Relaxed structures from a DFT study of these cases:
- a regular Si-Si bond with added F near the interface of nitrided SiO2 on Si(001)
- a regular Si-Si bond near the interface of nitrided SiO2 on Si(001)

They can include metastable forms and reference structures, such as a clean host or a free molecule. Learned potentials proposed many of the starting structures, and made any amorphous part.

A periodic cell (FH5N9O79Si169, charge -1), relaxed in r2SCAN:
263
Lattice="12.1738 0 0 0 12.1738 0 0.1774 0.0424 29.7856" pbc="T T T"
O 0.752 5.772 0.126
O 4.864 9.852 0.158
O 7.217 2.598 0.295
Si 10.697 11.73 0.329
Si 1.614 0.295 0.363
Si 8.766 3.056 0.548
Si 4.038 5.389 0.546
O 1.297 3.411 0.629
Si 10.775 7.884 0.589
Si 6.361 10.372 0.605
Si 5.784 1.92 0.659
Si 8.494 6.999 0.72
Si 3.419 9.283 0.715
Si 0.08 6.343 1.555
Si 9.795 1.269 1.727
Si 1.416 2.215 1.743
Si 10.947 9.882 1.799
Si 4.859 3.67 1.897
Si 8.617 4.97 1.88
Si 3.761 7.297 1.869
Si 7.352 8.65 1.893
Si 6.107 0.044 1.996
Si 2.422 10.942 1.958
Si 11.647 1.852 3.095
Si 10.564 5.447 3.086
Si 1.843 6.764 3.118
Si 8.03 0.626 3.211
Si 3.083 2.979 3.246
Si 6.743 4.332 3.192
Si 5.562 7.927 3.236
Si 9.169 9.293 3.236
Si 0.598 10.312 3.239
Si 4.243 11.652 3.293
Si 9.861 7.337 4.439
Si 0.041 0.036 4.524
Si 7.384 2.485 4.529
Si 11.061 3.658 4.519
Si 2.434 4.893 4.482
Si 6.153 6.116 4.595
Si 1.257 8.517 4.58
Si 4.904 9.771 4.562
Si 3.706 1.257 4.683
Si 8.584 11.037 4.652
Si 1.842 0.633 5.949
Si 5.579 1.873 5.945
Si 9.212 3.091 5.887
Si 0.667 4.289 5.91
Si 4.275 5.5 5.877
Si 8.032 6.734 5.864
Si 11.606 7.93 5.913
Si 3.092 9.148 5.922
Si 6.728 10.392 5.934
Si 10.434 11.625 5.954
Si 7.382 8.547 7.249
Si 6.148 0.037 7.303
Si 9.81 1.28 7.283
Si 1.268 2.481 7.291
Si 4.922 3.704 7.274
Si 8.606 4.92 7.258
Si 0.049 6.114 7.273
Si 3.699 7.317 7.272
Si 11.027 9.766 7.281
Si 2.479 10.971 7.282
Si 7.99 0.642 8.635
Si 3.102 3.082 8.645
Si 6.758 4.33 8.62
Si 10.412 5.527 8.645
Si 1.873 6.726 8.64
Si 5.546 7.93 8.612
Si 9.19 9.165 8.631
Si 4.308 11.595 8.637
Si 11.624 1.883 8.655
Si 0.675 10.355 8.653
Si 0.067 0.029 9.979
Si 3.695 1.245 9.991
Si 7.374 2.484 9.958
Si 11.034 3.718 10.005
Si 2.51 4.921 10.013
Si 6.161 6.142 10.019
Si 9.791 7.349 10.014
Si 1.265 8.532 10.029
Si 4.917 9.752 9.981
Si 8.589 10.984 9.995
Si 5.545 1.861 11.3
Si 9.196 3.107 11.322
Si 6.746 10.36 11.331
Si 10.43 11.589 11.337
Si 1.877 0.625 11.363
Si 0.69 4.307 11.372
Si 4.329 5.562 11.391
Si 7.98 6.746 11.403
Si 11.601 7.954 11.396
Si 3.097 9.147 11.377
Si 6.121 0.023 12.644
Si 9.835 1.276 12.627
Si 1.312 2.467 12.711
Si 4.982 3.694 12.661
Si 8.596 4.892 12.739
Si 12.222 6.118 12.741
Si 2.437 10.954 12.738
Si 3.723 7.382 12.813
Si 7.367 8.583 12.76
Si 10.99 9.79 12.76
Si 7.994 0.642 13.898
Si 11.648 1.841 14.035
Si 3.197 3.067 14.012
Si 4.292 11.57 14.02
Si 6.764 4.269 14.087
Si 10.429 5.442 14.118
Si 1.837 6.762 14.125
Si 9.157 9.263 14.14
Si 5.576 8.003 14.188
Si 0.616 10.372 14.17
Si 7.395 2.388 15.336
Si 2.522 4.869 15.342
Si 3.782 1.23 15.367
Si 9.796 7.324 15.352
Si 8.69 11.226 15.435
Si 12.196 0.064 15.489
Si 11.029 3.589 15.493
Si 6.165 6.061 15.476
Si 4.986 9.91 15.547
Si 1.187 8.545 15.585
Si 5.774 1.284 16.61
Si 1.875 0.923 16.689
Si 9.314 2.466 16.664
Si 0.89 3.876 16.683
Si 4.169 5.838 16.708
Si 7.94 6.98 16.698
Si 6.675 11.233 16.677
Si 3.199 8.915 16.789
Si 11.385 8.077 16.879
H 10.805 9.444 16.938
Si 10.345 0.241 16.98
O 3.715 7.378 17.017
O 7.24 8.482 17.009
O 1.5 2.445 17.209
H 5.583 1.858 17.97
O 0.735 4.883 17.958
O 2.309 12.144 17.963
F 11.35 1.125 18.05
O 8.94 3.268 18.103
O 4.223 5.18 18.207
N 9.919 11.23 18.271
N 3.005 9.499 18.438
O 0.399 10.446 18.416
N 7.141 10.79 18.375
Si 7.023 9.085 18.515
Si 1.94 10.807 18.8
Si 8.409 6.661 18.991
O 5.554 8.687 19.031
Si 8.458 11.62 19.104
Si 11.191 7.445 19.237
Si 11.177 10.547 19.238
O 8.217 1.069 19.276
O 8.113 8.247 19.409
Si 8.367 2.674 19.497
Si 0.841 5.203 19.534
O 7.155 5.784 19.501
Si 4.054 8.733 19.599
Si 3.8 5.591 19.723
N 9.946 6.179 19.655
O 0.426 6.77 19.733
O 6.889 3.239 19.928
O 3.676 7.191 19.948
O 2.342 4.96 20.08
N 10.954 8.979 20.075
O 11.884 4.321 20.288
O 1.977 11.068 20.397
O 11.319 11.646 20.444
Si 6.543 4.709 20.529
O 8.707 11.138 20.647
Si 10.36 4.772 20.677
O 4.947 4.929 20.666
N 9.389 3.275 20.788
O 4.034 9.617 20.969
Si 10.048 11.638 21.445
Si 2.91 10.588 21.619
Si 10.714 8.981 21.802
O 7.335 5.006 21.921
O 9.807 0.867 22.122
O 10.479 5.324 22.225
Si 9.309 2.381 22.299
O 9.417 8.136 22.271
O 3.476 11.945 22.294
O 10.428 10.453 22.457
O 12.021 8.455 22.612
O 2.14 9.73 22.744
O 7.844 2.242 23.035
O 5.843 0.51 23.082
O 10.379 2.994 23.333
Si 7.035 5.641 23.372
Si 4.303 0.322 23.549
Si 10.984 4.476 23.511
O 5.439 5.501 23.46
O 0.42 4.431 23.594
O 7.393 7.212 23.554
Si 0.941 9.112 23.608
Si 8.715 8.146 23.738
Si 6.986 1.231 23.981
O 2.89 5.245 24.002
O 3.849 1.777 24.146
O 8.372 9.636 24.314
O 7.787 4.779 24.524
O 7.912 0.07 24.573
Si 4.366 5.428 24.632
O 1.449 7.925 24.585
O 0.367 10.273 24.568
Si 1.562 4.642 24.703
H 9.608 7.504 24.695
O 4.148 11.405 24.739
O 10.374 5.031 24.901
Si 8.725 10.987 25.15
O 10.28 11.441 25.088
O 6.181 1.96 25.232
Si 4.624 2.46 25.428
O 1.871 3.299 25.542
O 4.65 4.082 25.493
O 4.523 6.79 25.492
Si 8.973 4.64 25.622
Si 11.659 10.92 25.738
O 1.081 5.658 25.843
Si 0.898 7.234 25.94
O 5.356 9.394 25.883
Si 4.353 10.656 26.138
O 9.046 3.143 26.24
O 11.501 7.462 26.203
Si 5.264 7.866 26.452
O 0.35 12.064 26.48
O 2.974 10.005 26.709
O 8.357 10.76 26.708
O 8.716 5.654 26.835
O 6.742 7.367 26.793
N 3.766 2.044 26.888
O 11.264 9.893 26.917
Si 2.286 2.938 27.067
O 1.696 7.774 27.225
O 4.851 11.748 27.247
O 9.219 8.2 27.253
Si 10.817 8.409 27.315
O 10.794 1.498 27.471
Si 8.151 7.01 27.476
Si 9.389 2.272 27.572
O 1.15 2.03 27.731
Si 2.864 8.737 27.725
Si 12.24 0.852 27.755
N 8.228 1.053 27.837
H 7.263 1.347 27.754
O 4.295 7.957 27.753
Si 4.206 0.849 28.04
O 2.341 4.253 28.04
Si 8.438 11.555 28.115
O 9.532 3.321 28.82
O 11.354 8.08 28.789
O 9.859 11.34 28.892
O 2.944 0.416 28.962
O 5.342 1.487 29.001
O 7.94 6.787 29.049
O 7.291 10.864 29.022
H 5.122 5.63 29.169
O 2.559 9.186 29.233
N 0.21 0.114 29.337
Si 2.097 4.705 29.597

A periodic cell (FH5N9O79Si169, charge -1), relaxed in r2SCAN:
263
Lattice="12.1738 0 0 0 12.1738 0 0.1774 0.0424 29.7856" pbc="T T T"
O 0.743 5.772 0.122
O 4.863 9.853 0.163
O 7.209 2.603 0.291
Si 10.696 11.728 0.329
Si 1.611 0.296 0.36
Si 8.759 3.055 0.547
Si 4.029 5.392 0.541
O 1.286 3.411 0.623
Si 10.768 7.886 0.583
Si 6.36 10.368 0.609
Si 5.777 1.921 0.654
Si 8.486 7.006 0.717
Si 3.417 9.286 0.719
Si 0.072 6.347 1.55
Si 9.788 1.269 1.725
Si 1.409 2.218 1.739
Si 10.942 9.882 1.798
Si 4.851 3.674 1.891
Si 8.609 4.974 1.872
Si 3.754 7.298 1.868
Si 7.347 8.651 1.9
Si 6.102 0.047 1.991
Si 2.416 10.945 1.958
Si 11.639 1.856 3.09
Si 10.555 5.453 3.082
Si 1.834 6.77 3.115
Si 8.022 0.631 3.208
Si 3.074 2.987 3.24
Si 6.734 4.338 3.186
Si 5.552 7.931 3.237
Si 9.164 9.299 3.238
Si 0.59 10.317 3.238
Si 4.236 11.657 3.289
Si 9.853 7.343 4.438
Si 0.029 0.043 4.521
Si 7.375 2.492 4.523
Si 11.052 3.664 4.514
Si 2.426 4.901 4.478
Si 6.144 6.12 4.593
Si 1.247 8.523 4.578
Si 4.892 9.776 4.56
Si 3.695 1.263 4.676
Si 8.573 11.044 4.651
Si 1.83 0.644 5.942
Si 5.568 1.88 5.936
Si 9.203 3.098 5.881
Si 0.657 4.298 5.905
Si 4.264 5.51 5.874
Si 8.022 6.74 5.861
Si 11.596 7.939 5.912
Si 3.079 9.157 5.919
Si 6.716 10.399 5.93
Si 10.422 11.634 5.952
Si 7.371 8.555 7.245
Si 6.133 0.046 7.296
Si 9.798 1.29 7.281
Si 1.256 2.491 7.287
Si 4.909 3.708 7.263
Si 8.598 4.926 7.253
Si 12.212 6.122 7.269
Si 3.685 7.327 7.268
Si 11.013 9.776 7.278
Si 2.465 10.985 7.276
Si 7.974 0.651 8.63
Si 3.09 3.095 8.64
Si 6.744 4.33 8.603
Si 10.4 5.539 8.642
Si 1.86 6.734 8.639
Si 5.532 7.943 8.605
Si 9.176 9.175 8.63
Si 0.661 10.373 8.646
Si 4.291 11.613 8.632
Si 11.61 1.9 8.651
Si 12.229 0.049 9.975
Si 3.679 1.262 9.992
Si 7.355 2.491 9.954
Si 11.02 3.732 10.005
Si 2.491 4.927 10.014
Si 6.136 6.139 9.992
Si 9.778 7.359 10.012
Si 1.253 8.551 10.015
Si 4.904 9.772 9.973
Si 8.576 10.998 9.992
Si 5.525 1.884 11.304
Si 9.172 3.127 11.313
Si 6.733 10.376 11.328
Si 10.419 11.607 11.332
Si 1.862 0.641 11.366
Si 0.671 4.32 11.383
Si 4.314 5.573 11.379
Si 7.949 6.729 11.369
Si 11.594 7.976 11.387
Si 3.087 9.156 11.362
Si 6.104 0.047 12.648
Si 9.836 1.306 12.616
Si 1.288 2.475 12.729
Si 4.957 3.718 12.668
Si 8.573 4.901 12.735
Si 12.22 6.15 12.736
Si 7.318 8.554 12.712
Si 2.426 10.959 12.721
Si 3.697 7.388 12.796
Si 10.993 9.82 12.751
Si 7.982 0.727 13.886
Si 3.168 3.1 14.025
Si 9.123 9.204 14.045
Si 4.272 11.582 14.018
Si 11.611 1.873 14.064
Si 6.726 4.323 14.102
Si 10.4 5.537 14.086
Si 1.829 6.787 14.136
Si 5.537 8.019 14.175
Si 0.635 10.371 14.171
Si 8.419 11.11 15.257
Si 3.742 1.244 15.353
Si 7.341 2.412 15.364
Si 11.125 3.715 15.446
Si 2.51 4.896 15.375
Si 9.844 7.404 15.4
Si 12.171 0.068 15.469
Si 6.164 6.144 15.507
Si 1.117 8.52 15.621
Si 4.918 9.91 15.55
H 10.873 9.789 16.282
Si 10.346 11.154 16.537
Si 5.715 1.302 16.64
Si 9.131 3.344 16.579
F 8.549 4.862 16.611
Si 1.844 0.892 16.686
Si 4.168 5.846 16.73
Si 7.965 7.076 16.717
Si 6.568 11.241 16.716
Si 0.913 3.897 16.751
Si 11.674 7.235 16.814
Si 3.146 8.891 16.789
O 7.279 8.591 17.017
O 3.708 7.379 17.05
O 1.385 2.376 17.205
H 5.53 1.873 18
O 2.297 12.123 17.957
O 9.246 3.14 18.192
O 0.868 4.678 18.161
O 4.184 5.168 18.227
N 9.972 11.118 18.244
N 3.008 9.483 18.444
O 0.411 10.407 18.385
N 7.165 10.842 18.371
Si 7.048 9.133 18.537
Si 1.944 10.779 18.795
Si 8.439 6.736 19.008
O 5.571 8.746 19.026
Si 8.521 11.622 19.069
Si 11.245 7.4 19.195
O 8.296 1.058 19.264
Si 11.223 10.469 19.258
Si 8.483 2.646 19.528
O 7.179 5.845 19.503
O 8.121 8.315 19.459
Si 4.075 8.736 19.6
Si 0.896 5.175 19.677
N 9.954 6.178 19.694
O 7 3.276 19.826
Si 3.836 5.583 19.763
O 0.467 6.743 19.787
O 3.752 7.189 19.97
N 11.023 8.935 20.09
O 2.401 4.983 20.243
O 11.908 4.347 20.449
O 1.964 11.059 20.391
O 11.333 11.658 20.384
Si 6.609 4.716 20.489
O 5.013 4.89 20.645
O 8.768 11.133 20.61
Si 10.364 4.798 20.748
N 9.439 3.254 20.845
O 4.038 9.629 20.967
Si 10.094 11.627 21.43
Si 2.907 10.591 21.615
Si 10.757 8.946 21.804
O 7.373 4.972 21.905
O 9.855 0.843 22.135
Si 9.351 2.355 22.343
O 10.417 5.33 22.309
O 9.438 8.136 22.265
O 3.469 11.953 22.284
O 10.496 10.439 22.427
O 12.04 8.414 22.649
O 2.14 9.733 22.74
O 5.842 0.51 23.074
O 7.877 2.205 23.057
O 10.411 2.972 23.385
O 5.463 5.479 23.444
Si 7.06 5.616 23.351
Si 4.3 0.327 23.539
O 7.414 7.189 23.529
O 0.419 4.46 23.607
Si 10.981 4.471 23.563
Si 0.959 9.104 23.621
Si 8.735 8.121 23.728
Si 6.989 1.208 23.989
O 2.908 5.235 23.986
O 3.852 1.782 24.137
O 8.393 9.609 24.313
O 7.809 4.761 24.511
Si 4.386 5.42 24.614
O 1.492 7.937 24.607
O 0.374 10.269 24.569
O 7.891 12.204 24.581
Si 1.58 4.649 24.701
H 9.623 7.469 24.684
O 4.14 11.411 24.73
O 10.387 5 24.969
O 10.279 11.432 25.08
O 6.181 1.944 25.234
Si 8.728 10.961 25.153
Si 4.627 2.457 25.424
O 1.876 3.299 25.533
O 4.664 4.08 25.487
O 4.538 6.787 25.468
Si 8.961 4.617 25.643
Si 11.659 10.912 25.734
O 1.125 5.664 25.852
Si 0.922 7.236 25.949
O 5.351 9.398 25.864
Si 4.349 10.659 26.127
O 9.014 3.116 26.249
O 11.521 7.453 26.194
Si 5.264 7.869 26.433
O 0.345 12.057 26.48
O 2.973 10.007 26.703
O 8.368 10.736 26.712
O 6.744 7.379 26.778
N 3.764 2.043 26.882
O 8.674 5.624 26.855
O 11.259 9.881 26.908
Si 2.284 2.936 27.06
O 1.695 7.779 27.246
O 9.228 8.17 27.228
O 4.848 11.747 27.24
Si 10.822 8.393 27.303
O 10.786 1.486 27.468
Si 8.142 7.004 27.472
Si 9.378 2.253 27.578
O 1.143 2.028 27.719
O 4.297 7.958 27.735
Si 2.87 8.744 27.724
Si 12.235 0.848 27.752
N 8.222 1.031 27.849
H 7.256 1.323 27.77
Si 4.203 0.848 28.034
O 2.337 4.247 28.038
Si 8.441 11.534 28.119
O 9.528 3.308 28.82
O 11.348 8.074 28.784
O 9.862 11.325 28.894
O 2.94 0.419 28.957
O 5.34 1.485 28.995
O 7.924 6.811 29.048
O 7.293 10.841 29.022
H 5.111 5.636 29.164
O 2.567 9.197 29.231
N 0.208 0.115 29.335
Si 2.089 4.705 29.593

A periodic cell (FH5N9O79Si169, charge +1), relaxed in HSE06:
263
Lattice="12.1738 0 0 0 12.1738 0 0.1774 0.0424 29.7856" pbc="T T T"
O 0.742 5.754 0.159
O 4.879 9.833 0.19
O 7.217 2.588 0.339
Si 10.701 11.733 0.345
Si 1.613 0.295 0.379
Si 8.763 3.05 0.574
Si 4.028 5.378 0.574
Si 10.77 7.879 0.62
Si 6.37 10.366 0.626
Si 5.781 1.912 0.679
O 1.294 3.403 0.665
Si 3.43 9.273 0.733
Si 8.498 6.99 0.753
Si 0.075 6.335 1.576
Si 9.794 1.262 1.749
Si 1.414 2.204 1.768
Si 10.943 9.881 1.819
Si 4.857 3.662 1.916
Si 8.615 4.96 1.907
Si 3.758 7.287 1.892
Si 7.353 8.642 1.916
Si 6.102 0.034 2.016
Si 2.421 10.932 1.967
Si 11.644 1.839 3.113
Si 10.565 5.436 3.102
Si 1.841 6.753 3.136
Si 8.029 0.612 3.223
Si 6.739 4.319 3.208
Si 0.599 10.299 3.249
Si 3.085 2.965 3.262
Si 5.562 7.914 3.252
Si 9.169 9.284 3.253
Si 4.237 11.636 3.305
Si 9.861 7.324 4.445
Si 0.038 0.021 4.532
Si 7.382 2.469 4.536
Si 11.062 3.644 4.531
Si 2.435 4.88 4.49
Si 6.152 6.101 4.606
Si 1.252 8.504 4.591
Si 4.899 9.755 4.571
Si 3.703 1.24 4.693
Si 8.579 11.025 4.665
Si 5.578 1.851 5.947
Si 9.211 3.072 5.888
Si 0.67 4.269 5.916
Si 4.274 5.483 5.882
Si 8.034 6.715 5.865
Si 11.602 7.913 5.919
Si 3.088 9.128 5.927
Si 6.722 10.375 5.939
Si 1.838 0.617 5.952
Si 10.432 11.607 5.958
Si 7.38 8.527 7.243
Si 6.142 0.018 7.306
Si 9.809 1.262 7.281
Si 1.268 2.461 7.295
Si 4.918 3.679 7.267
Si 8.604 4.898 7.256
Si 0.048 6.093 7.27
Si 3.694 7.295 7.273
Si 11.022 9.748 7.281
Si 2.476 10.955 7.277
Si 7.989 0.621 8.629
Si 11.622 1.862 8.65
Si 3.104 3.059 8.644
Si 6.753 4.296 8.605
Si 10.412 5.501 8.636
Si 1.871 6.693 8.638
Si 5.546 7.908 8.601
Si 9.184 9.144 8.624
Si 0.675 10.336 8.642
Si 4.299 11.577 8.634
Si 3.694 1.225 9.993
Si 7.372 2.458 9.953
Si 11.033 3.694 9.998
Si 2.5 4.885 10.016
Si 6.141 6.102 9.989
Si 9.788 7.323 9.993
Si 1.272 8.511 10.006
Si 4.915 9.732 9.963
Si 8.582 10.963 9.985
Si 0.069 12.181 9.966
Si 5.548 1.836 11.299
Si 9.194 3.088 11.311
Si 7.963 6.694 11.349
Si 6.736 10.349 11.315
Si 10.43 11.561 11.315
Si 1.871 0.604 11.356
Si 0.68 4.263 11.38
Si 4.32 5.532 11.378
Si 11.609 7.928 11.357
Si 3.107 9.107 11.354
Si 9.85 1.252 12.602
Si 4.972 3.667 12.646
Si 1.292 2.42 12.737
Si 8.582 4.872 12.72
Si 12.237 6.108 12.708
Si 7.311 8.516 12.678
Si 11.007 9.761 12.72
Si 2.468 10.925 12.69
Si 6.117 12.177 12.657
Si 3.717 7.347 12.803
Si 8.013 0.667 13.882
Si 3.192 3.036 14.002
Si 9.132 9.133 13.997
Si 4.282 11.545 14.027
Si 11.605 1.797 14.07
Si 6.745 4.269 14.068
Si 10.429 5.467 14.057
Si 1.84 6.711 14.118
Si 0.666 10.316 14.104
Si 5.569 7.971 14.173
Si 8.457 11.018 15.248
Si 7.346 2.387 15.331
Si 2.547 4.826 15.345
Si 9.769 7.307 15.345
Si 3.748 1.207 15.369
Si 11.068 3.665 15.433
Si 6.166 6.054 15.478
Si 4.955 9.866 15.536
Si 12.243 12.138 15.468
Si 1.218 8.518 15.553
Si 5.741 1.262 16.617
Si 9.243 2.821 16.621
H 10.884 9.594 16.616
Si 10.32 11.319 16.596
Si 1.857 0.885 16.729
Si 0.898 3.861 16.675
Si 4.179 5.816 16.712
Si 7.926 6.981 16.717
Si 6.597 11.204 16.688
Si 11.394 8.111 16.816
Si 3.199 8.883 16.804
F 9.865 1.327 16.967
O 3.708 7.349 17.009
O 7.258 8.498 17.012
O 1.34 2.37 17.222
O 0.738 4.87 17.934
H 5.58 1.817 17.986
O 2.288 12.129 18.006
O 8.898 3.426 18.107
O 4.241 5.162 18.206
N 7.211 10.816 18.332
N 9.991 11.146 18.266
N 3.024 9.482 18.442
O 0.418 10.396 18.431
Si 7.055 9.109 18.518
Si 1.961 10.771 18.833
Si 8.407 6.674 19.012
O 5.58 8.766 19.031
Si 8.511 11.675 19.059
O 8.301 1.127 19.172
Si 11.175 7.487 19.256
Si 11.233 10.519 19.306
O 8.132 8.266 19.407
Si 8.375 2.728 19.495
Si 0.848 5.232 19.502
O 7.176 5.787 19.537
N 9.96 6.217 19.648
O 0.432 6.806 19.632
Si 4.086 8.743 19.617
Si 3.822 5.592 19.72
O 6.892 3.243 19.933
O 3.742 7.194 19.929
O 2.344 5.003 20.052
N 10.974 8.988 20.125
O 11.889 4.364 20.258
O 1.976 11.025 20.422
O 11.337 11.704 20.409
Si 6.548 4.71 20.561
O 8.755 11.211 20.593
Si 10.377 4.805 20.688
O 4.952 4.918 20.663
N 9.399 3.314 20.773
O 4.043 9.614 20.982
Si 10.075 11.692 21.435
Si 2.919 10.57 21.659
O 7.329 4.998 21.949
Si 10.715 9.006 21.858
O 9.842 0.926 22.078
O 10.509 5.348 22.223
Si 9.301 2.417 22.303
O 9.411 8.181 22.303
O 3.478 11.931 22.311
O 10.443 10.505 22.433
O 12.022 8.486 22.647
O 2.153 9.702 22.768
O 7.838 2.235 23.01
O 5.839 0.506 23.085
O 10.366 3.032 23.326
Si 7.024 5.647 23.4
Si 10.985 4.503 23.532
O 5.429 5.519 23.465
Si 4.306 0.309 23.573
O 0.415 4.443 23.625
O 7.396 7.216 23.551
Si 0.948 9.123 23.655
Si 8.695 8.168 23.77
Si 6.98 1.233 23.98
O 2.883 5.26 24.022
O 3.844 1.757 24.166
O 8.352 9.659 24.326
O 7.775 4.785 24.545
O 7.925 0.088 24.565
Si 4.363 5.433 24.645
O 1.422 7.932 24.628
O 0.375 10.305 24.578
Si 1.564 4.651 24.732
H 9.597 7.531 24.721
O 4.162 11.383 24.749
O 10.347 5.057 24.9
O 10.276 11.429 25.092
O 6.178 1.966 25.22
Si 8.716 11.004 25.17
Si 4.62 2.458 25.438
O 4.65 4.077 25.481
O 4.537 6.784 25.51
O 1.882 3.309 25.562
Si 8.962 4.651 25.647
Si 11.652 10.922 25.758
O 1.081 5.662 25.87
O 5.352 9.387 25.915
Si 0.882 7.232 25.984
O 11.485 7.441 26.247
Si 4.351 10.649 26.16
O 9.056 3.16 26.266
Si 5.258 7.861 26.482
O 0.327 12.063 26.508
O 2.973 9.997 26.726
O 8.349 10.79 26.725
O 6.732 7.368 26.839
N 3.775 2.055 26.906
O 8.701 5.664 26.853
O 11.258 9.875 26.914
Si 2.29 2.94 27.087
O 1.679 7.785 27.258
O 9.206 8.202 27.277
Si 10.803 8.405 27.343
O 4.832 11.753 27.259
O 10.799 1.521 27.498
Si 8.143 7.013 27.511
Si 9.393 2.288 27.6
O 1.157 2.021 27.735
Si 2.859 8.736 27.746
Si 12.235 0.86 27.777
H 7.269 1.366 27.805
O 4.277 7.942 27.769
N 8.234 1.069 27.866
Si 4.205 0.856 28.059
O 2.336 4.241 28.073
Si 8.442 11.571 28.141
O 11.33 8.095 28.822
O 9.525 3.328 28.852
O 9.865 11.352 28.908
O 2.947 0.435 28.989
O 5.344 1.485 29.021
O 7.953 6.78 29.083
O 7.308 10.873 29.056
H 5.112 5.626 29.201
O 2.572 9.188 29.255
N 0.21 0.124 29.359
Si 2.088 4.692 29.627
